Relaxed point defects in Mo7N12Ta (Cm)

Each is one defect in a periodic cell, named by the atoms that it adds and removes. Nearby atoms may have rearranged, and its site needn't be the most stable one. Unless it was free, the lattice is the bulk crystal's, which may come from another functional.

One interstitial H atom (HMo7N12Ta), relaxed in r2SCAN with the lattice free:
21
Lattice="-2.5084 4.2926 -0.0447 -2.5084 -4.2926 -0.0446 1.8312 0.0001 10.3311" pbc="T T T"
Mo -2.588 -1.491 0.011
Mo -2.588 1.433 0.011
N -1.779 -2.947 1.267
N -1.77 -0.029 1.27
N -1.779 2.889 1.267
H -2.044 -0.029 2.259
Ta 0.337 -0.029 2.861
N -0.569 -1.442 4.023
N -3.141 -0.029 3.95
N -0.569 1.384 4.023
Mo -1.471 -0.029 5.217
Mo -1.457 -2.869 5.317
Mo -1.457 2.811 5.317
N -0.68 -1.391 6.549
N -3.097 -0.029 6.498
N -0.68 1.333 6.549
Mo -1.527 -0.029 7.9
N -2.381 -1.445 9.029
N -2.381 1.388 9.029
N 0.064 -0.029 9.11
Mo 1.741 -0.029 10.323
